Relaxed structures: I4/mmm Sm2O2Te(101) on Fd-3m Si(100)

4 cells of Sm2O2Te(101) on 7 of Si(100), with [13-1] along [01-3]; the film is strained by +1.4% and −4.0% in the plane and +0.9% along its normal. The learned potential PET-MAD placed the film on the substrate, for up to three pairs of terminations. DFT then relaxed up to 6 Å on each side of the interface, with the rest of the substrate held and the rest of the film rigid, and the same atoms of each slab alone.

The interface (14 H, 40 O, 119 Si, 40 Sm and 20 Te atoms), relaxed in r2SCAN+rVV10:
233
Lattice="3.8403 7.6806 0 -11.5209 3.8403 0 0 0 56" pbc="T T F"
H -1.918 1.659 6.863
H -9.598 5.5 6.863
H -5.758 5.5 6.863
H -1.918 5.5 6.863
H 1.923 5.5 6.863
H -5.758 9.34 6.863
H -1.918 9.34 6.863
H -9.606 3.691 8.013
H -5.766 3.69 8.013
H -1.926 3.691 8.013
H -9.606 7.531 8.013
H -5.766 7.531 8.013
H -1.926 7.531 8.013
H 1.915 7.531 8.013
Si -5.761 2.223 8.237
Si -1.92 2.223 8.237
Si -9.601 6.063 8.237
Si -5.761 6.063 8.237
Si -1.92 6.063 8.237
Si 1.92 6.063 8.237
Si -5.761 9.904 8.237
Si -3.842 1.895 9.528
Si -0.001 1.895 9.528
Si -7.682 5.736 9.528
Si -3.842 5.736 9.528
Si -0.001 5.736 9.528
Si -7.682 9.576 9.528
Si -3.842 9.576 9.528
Si -7.68 3.818 10.884
Si -3.84 3.818 10.884
Si 0 3.818 10.884
Si -7.68 7.658 10.884
Si -3.84 7.658 10.884
Si 0 7.658 10.884
Si -7.68 11.498 10.884
Si -9.601 3.842 12.24
Si -5.761 3.842 12.24
Si -1.921 3.842 12.24
Si 1.92 3.842 12.24
Si -5.761 7.683 12.24
Si -1.921 7.683 12.24
Si 1.92 7.683 12.24
Si -5.76 1.92 13.595
Si -1.92 1.92 13.595
Si -9.601 5.76 13.595
Si -5.76 5.76 13.595
Si -1.92 5.76 13.595
Si 1.92 5.76 13.595
Si -5.76 9.601 13.595
Si -3.84 1.92 14.953
Si 0 1.92 14.953
Si -7.681 5.76 14.953
Si -3.84 5.76 14.953
Si 0 5.76 14.953
Si -7.681 9.601 14.953
Si -3.84 9.601 14.953
Si 0 0 16.311
Si -7.681 3.84 16.311
Si -3.84 3.84 16.311
Si 0 3.84 16.311
Si -7.681 7.681 16.311
Si -3.84 7.681 16.311
Si 0 7.681 16.311
Si -9.601 3.84 17.668
Si -5.76 3.84 17.668
Si -1.92 3.84 17.668
Si 1.92 3.84 17.668
Si -5.76 7.681 17.668
Si -1.92 7.681 17.668
Si 1.92 7.681 17.668
Si -5.76 1.92 19.026
Si -1.92 1.92 19.026
Si -9.601 5.76 19.026
Si -5.76 5.76 19.026
Si -1.92 5.76 19.026
Si 1.92 5.76 19.026
Si -5.76 9.601 19.026
Si -3.84 1.92 20.384
Si 0 1.92 20.384
Si -7.681 5.76 20.384
Si -3.84 5.76 20.384
Si 0 5.76 20.384
Si -7.681 9.601 20.384
Si -3.84 9.601 20.384
Si 0 0 21.741
Si -7.681 3.84 21.741
Si -3.84 3.84 21.741
Si 0 3.84 21.741
Si -7.681 7.681 21.741
Si -3.84 7.681 21.741
Si 0 7.681 21.741
Si -9.601 3.84 23.099
Si -5.76 3.84 23.099
Si -1.92 3.84 23.099
Si 1.92 3.84 23.099
Si -5.76 7.681 23.099
Si -1.92 7.681 23.099
Si 1.92 7.681 23.099
Si -5.76 1.92 24.457
Si -1.92 1.92 24.457
Si -9.601 5.76 24.457
Si -5.76 5.76 24.457
Si -1.92 5.76 24.457
Si 1.92 5.76 24.457
Si -5.76 9.601 24.457
Si -0.013 1.831 25.825
Si -3.842 1.935 25.799
Si -3.852 5.725 25.793
Si -0.002 5.845 25.765
Si -7.673 9.515 25.832
Si -7.679 5.819 25.858
Si -3.835 9.646 25.862
Si -0.01 3.878 26.974
Si -3.864 7.644 27.12
Si -3.896 3.821 27.183
Si -7.633 3.937 27.246
Si 0.023 7.738 27.184
Si -7.72 11.374 27.225
Si -7.647 7.684 27.352
Si -1.888 3.871 28.351
Si 1.769 3.944 28.503
Si -1.939 7.612 28.46
Si -9.578 3.724 28.559
Si 1.866 7.57 28.645
Si -5.709 3.964 28.716
Si -5.616 7.565 28.71
Si -10.57 5.712 29.119
Si -2.696 9.612 29.463
Si -1.339 1.967 29.584
Si -1.726 5.693 29.786
Si -4.979 9.57 29.815
Si 0.886 5.667 29.909
Si -4.658 5.732 30.035
O -4.923 6.072 31.675
Sm -7.142 6.808 31.905
Sm -3.028 7.675 31.914
Sm 0.81 8.654 32.023
Sm 0.603 1.964 32.096
O -8.704 5.37 32.235
O -0.937 7.262 32.225
O -0.927 0.411 32.331
Te 1.815 4.981 32.275
Te -5.783 2.707 33.201
Te -1.899 3.699 33.303
Te -5.821 9.402 33.292
O -6.768 6.162 34.02
O -3.065 7.008 34.056
O -10.639 5.155 34.228
O 0.886 7.993 34.183
Sm -8.445 4.581 34.336
Sm -0.81 6.507 34.349
Sm -4.644 5.46 34.403
Sm 3.088 7.418 34.426
Sm -3.393 1.894 35.744
Sm -3.397 8.609 35.718
Sm 0.417 2.86 35.797
Sm -7.162 7.654 35.769
O -8.846 6.162 36.016
O -1.219 8.012 36.04
O -1.188 1.302 36.086
O -5.012 7.001 36.057
Te -6.031 3.748 37.011
Te -2.191 4.708 37.011
Te 1.649 5.668 37.011
Te -6.032 10.468 37.011
O -3.245 1.391 37.973
O 0.596 2.352 37.973
O -7.085 7.152 37.973
O -3.245 8.112 37.973
Sm -1.086 0.825 38.309
Sm -8.766 5.625 38.309
Sm -4.926 6.585 38.309
Sm -1.086 7.545 38.309
Sm -3.643 2.998 39.558
Sm 0.197 3.958 39.558
Sm -7.484 8.759 39.558
Sm -3.643 9.719 39.558
O -1.486 2.432 39.894
O -9.166 7.233 39.894
O -5.326 8.193 39.894
O -1.486 9.153 39.894
Te -10.218 3.914 40.853
Te -6.378 4.874 40.853
Te -2.538 5.834 40.853
Te 1.303 6.794 40.853
O -3.591 2.517 41.815
O 0.249 3.478 41.815
O -7.431 8.278 41.815
O -3.591 9.238 41.815
Sm -1.432 1.951 42.151
Sm -9.113 6.751 42.151
Sm -5.272 7.711 42.151
Sm -1.432 8.671 42.151
Sm -7.83 3.164 43.4
Sm -3.99 4.124 43.4
Sm -0.15 5.084 43.4
Sm -7.83 9.885 43.4
O -5.672 2.598 43.737
O -1.832 3.558 43.737
O 2.008 4.518 43.737
O -5.672 9.319 43.737
Te -10.565 5.04 44.696
Te -6.724 6 44.696
Te -2.884 6.96 44.696
Te 0.956 7.92 44.696
O -7.737 2.692 45.584
O -3.897 3.652 45.584
O -0.057 4.612 45.584
O -7.737 9.412 45.584
Sm -5.548 2.129 45.85
Sm -1.708 3.089 45.85
Sm -9.388 7.89 45.85
Sm -5.548 8.85 45.85
Sm -8.126 4.213 47.213
Sm -4.286 5.173 47.213
Sm -0.446 6.133 47.213
Sm 3.395 7.093 47.213
O -5.951 3.703 47.394
O -2.11 4.663 47.394
O 1.73 5.623 47.394
O -5.951 10.423 47.394
Te -3.184 1.26 48.411
Te 0.656 2.22 48.411
Te -7.024 7.02 48.411
Te -3.184 7.98 48.411
O -7.923 3.439 49.349
O -4.083 4.399 49.349
O -0.243 5.359 49.349
O -7.923 10.159 49.349
Sm -5.771 3.015 49.362
Sm -1.931 3.976 49.362
Sm 1.909 4.936 49.362
Sm -5.771 9.736 49.362

The strained slab of I4/mmm Sm2O2Te(101) alone (40 O, 40 Sm and 20 Te atoms), relaxed in r2SCAN+rVV10:
100
Lattice="3.8403 7.6806 0 -11.5209 3.8403 0 0 0 30.24" pbc="T T F"
O -1.245 0.447 6.418
Sm 0.43 1.905 6.389
O -8.925 5.248 6.418
O -5.085 6.207 6.418
Sm -7.25 6.706 6.389
O -1.245 7.167 6.418
Sm -3.41 7.666 6.389
Sm 0.431 8.626 6.389
Te -6.016 2.682 7.441
Te -2.176 3.642 7.441
Te 1.664 4.602 7.441
Te -6.016 9.403 7.441
O 0.612 1.229 8.426
O -7.068 6.03 8.426
O -3.228 6.99 8.426
O 0.612 7.95 8.426
Sm -8.712 4.486 8.635
Sm -4.872 5.446 8.635
Sm -1.032 6.406 8.635
Sm 2.809 7.366 8.635
Sm -3.642 1.873 10.027
Sm 0.198 2.833 10.027
Sm -7.482 7.633 10.027
Sm -3.642 8.593 10.027
O -1.441 1.257 10.315
O -9.121 6.057 10.315
O -5.281 7.018 10.315
O -1.441 7.978 10.315
Te -6.289 3.718 11.277
Te -2.449 4.678 11.277
Te 1.391 5.638 11.277
Te -6.289 10.438 11.277
O -3.502 1.362 12.239
O 0.338 2.321 12.239
O -7.342 7.122 12.239
O -3.502 8.082 12.239
Sm -1.343 0.795 12.575
Sm -9.024 5.595 12.575
Sm -5.184 6.555 12.575
Sm -1.343 7.515 12.575
Sm -3.901 2.968 13.824
Sm -0.061 3.929 13.824
Sm -7.741 8.729 13.824
Sm -3.901 9.689 13.824
O -1.743 2.402 14.16
O -9.424 7.203 14.16
O -5.583 8.163 14.16
O -1.743 9.123 14.16
Te -10.476 3.884 15.119
Te -6.636 4.844 15.119
Te -2.795 5.804 15.119
Te 1.045 6.764 15.119
O -3.849 2.487 16.081
O -0.008 3.447 16.081
O -7.689 8.248 16.081
O -3.849 9.208 16.081
Sm -1.69 1.921 16.417
Sm -9.37 6.721 16.417
Sm -5.53 7.681 16.417
Sm -1.69 8.641 16.417
Sm -8.088 3.134 17.666
Sm -4.247 4.094 17.666
Sm -0.407 5.054 17.666
Sm -8.088 9.855 17.666
O -5.93 2.568 18.003
O -2.09 3.528 18.003
O 1.751 4.488 18.003
O -5.93 9.289 18.003
Te -10.822 5.01 18.962
Te -6.982 5.97 18.962
Te -3.142 6.93 18.962
Te 0.699 7.89 18.962
O -4.154 3.622 19.85
O -0.314 4.582 19.85
O -7.995 9.382 19.85
O -4.154 10.342 19.85
Sm -5.806 2.099 20.116
Sm -1.965 3.059 20.116
Sm 1.875 4.019 20.116
Sm -5.806 8.82 20.116
Sm -8.384 4.183 21.479
Sm -4.543 5.143 21.479
Sm -0.703 6.103 21.479
Sm 3.137 7.063 21.479
O -6.208 3.673 21.66
O -2.368 4.633 21.66
O 1.472 5.593 21.66
O -6.208 10.393 21.66
Te -3.442 1.23 22.677
Te 0.399 2.19 22.677
Te -7.282 6.99 22.677
Te -3.442 7.95 22.677
Sm -6.029 2.986 23.628
O -8.181 3.409 23.615
Sm -2.189 3.946 23.628
O -4.34 4.369 23.615
Sm 1.651 4.906 23.628
O -0.5 5.329 23.615
Sm -6.029 9.706 23.628
O -8.181 10.129 23.615
